Relaxed point defects in TlSn2I5 (I4/mcm)

Each is one defect in a periodic cell, named by the atoms that it adds and removes. Nearby atoms may have rearranged, and its site needn't be the most stable one. Unless it was free, the lattice is the bulk crystal's, which may come from another functional.

In in place of one Sn atom (I30InSn11Tl6, charge -1), relaxed in r2SCAN+rVV10:
48
Lattice="4.3938 4.3938 7.6342 -8.7877 8.7877 0 -13.1815 -4.3938 7.6342" pbc="T T T"
I -7.343 3.052 2.137
I -5.848 7.411 2.136
I -2.953 1.451 2.162
I -10.168 5.853 2.153
Tl -4.384 4.326 3.84
Tl -13.152 4.295 3.851
Tl -8.759 8.74 3.852
I -5.79 1.441 5.459
I -1.441 3.086 5.501
I -10.13 3.168 5.469
I -16.194 5.821 5.457
I -7.357 5.897 5.496
I -11.73 7.47 5.484
I -2.939 7.453 5.49
I -5.748 10.219 5.484
I -8.767 0.046 7.637
I -17.551 0.076 7.642
In -11.882 1.35 7.634
Sn -16.167 2.798 7.638
Sn -7.489 2.776 7.59
I -4.401 4.507 7.616
Sn -10.38 5.644 7.572
Sn -19.162 5.698 7.629
Sn -1.594 5.671 7.612
Sn -14.787 7.284 7.647
I -8.762 8.904 7.618
Sn -2.791 10.05 7.611
Sn -7.336 11.577 7.628
Sn -14.514 -1.597 7.675
Sn -2.855 1.256 7.683
I -13.194 4.516 7.651
Sn -5.801 7.238 7.665
I -5.755 1.454 9.731
I -11.711 7.525 9.746
I -11.786 -1.464 9.8
I -14.637 1.435 9.828
I -10.117 3.137 9.794
I -1.443 3.054 9.773
I -16.211 5.816 9.808
I -7.325 5.894 9.828
Tl -8.815 0.087 11.429
Tl -13.079 4.282 11.407
Tl -4.426 4.294 11.483
I -11.747 1.488 13.096
I -7.341 2.936 13.067
I -10.234 5.854 13.077
I -14.632 7.414 13.103
I -8.803 0.058 15.215

In in place of one Sn atom (I30InSn11Tl6, charge +1), relaxed in r2SCAN+rVV10:
48
Lattice="4.3938 4.3938 7.6342 -8.7877 8.7877 0 -13.1815 -4.3938 7.6342" pbc="T T T"
I -4.256 4.473 0.222
I -7.336 3.04 2.105
I -2.925 1.328 2.176
I -10.104 5.825 2.167
I -5.938 7.423 2.173
Tl -8.789 0.093 3.89
Tl -4.544 4.273 3.948
Tl -8.813 8.735 3.882
I -1.472 3.105 5.447
I -16.237 5.843 5.446
I -2.778 7.345 5.353
I -11.811 7.549 5.428
I -5.868 1.451 5.54
I -7.488 5.76 5.48
I -10.404 2.977 5.6
I -5.628 10.065 5.576
I -11.842 -0.931 5.814
Sn -16.334 2.878 7.158
I -13.233 4.606 7.542
Sn -1.441 5.625 7.45
Sn -14.651 -1.65 7.614
Sn -10.467 5.932 7.572
Sn -14.662 7.232 7.592
I -8.797 8.892 7.615
In -11.454 1.287 7.677
Sn -2.872 1.455 7.656
I -4.412 4.476 7.651
Sn -5.986 7.156 7.65
Sn -2.847 9.862 7.653
Sn -7.168 11.611 7.659
I -8.743 0.066 7.782
Sn -7.35 2.878 7.814
Sn -18.994 5.55 8.067
I -13.909 1.338 9.219
I -10.249 3.019 9.736
I -11.881 7.591 9.691
I -1.434 3.056 9.78
I -16.244 5.817 9.813
I -7.46 5.801 9.825
I -11.665 -1.606 9.988
I -5.879 1.588 10.03
Tl -13.17 4.379 11.283
Tl -8.804 -0.026 11.446
Tl -8.852 8.894 11.394
I -10.361 5.901 12.826
I -11.858 1.462 13.068
I -14.496 7.249 13.082
I -8.733 0.073 15.055

In in place of one Sn atom (I30InSn11Tl6, atomic moments summing to 0.7 μB), relaxed in r2SCAN+rVV10:
48
Lattice="4.3938 4.3938 7.6342 -8.7877 8.7877 0 -13.1815 -4.3938 7.6342" pbc="T T T"
I -7.35 3.041 2.122
I -10.147 5.844 2.143
I -5.809 7.397 2.142
I -3.002 1.429 2.174
Tl -13.166 4.44 3.82
Tl -4.427 4.385 3.808
Tl -8.772 8.773 3.794
I -5.778 10.245 5.43
I -5.783 1.447 5.452
I -10.254 3.015 5.503
I -1.459 3.061 5.508
I -16.172 5.829 5.461
I -7.408 5.82 5.462
I -11.725 7.441 5.487
I -2.95 7.43 5.471
I -8.736 0.044 7.628
I -17.553 0.082 7.616
Sn -16.175 2.825 7.646
Sn -7.396 2.771 7.613
I -4.409 4.465 7.64
Sn -1.573 5.639 7.582
Sn -19.134 5.726 7.6
Sn -10.376 5.688 7.6
I -8.756 8.865 7.613
Sn -2.819 10.04 7.633
Sn -7.334 11.582 7.602
I -13.161 -4.321 7.668
Sn -14.609 -1.628 7.653
Sn -2.825 1.243 7.688
In -11.773 1.419 7.655
I -13.179 4.499 7.688
Sn -5.851 7.159 7.652
Sn -14.735 7.28 7.652
I -11.752 -1.284 9.706
I -14.533 1.436 9.762
I -5.793 1.456 9.808
I -10.218 2.996 9.763
I -1.422 3.032 9.77
I -16.195 5.828 9.811
I -7.4 5.811 9.816
I -11.7 7.472 9.787
Tl -8.787 0.039 11.422
Tl -13.18 4.385 11.45
Tl -4.388 4.384 11.451
I -11.779 1.44 13.086
I -7.359 3.068 13.14
I -14.617 7.445 13.135
I -10.104 5.864 13.158
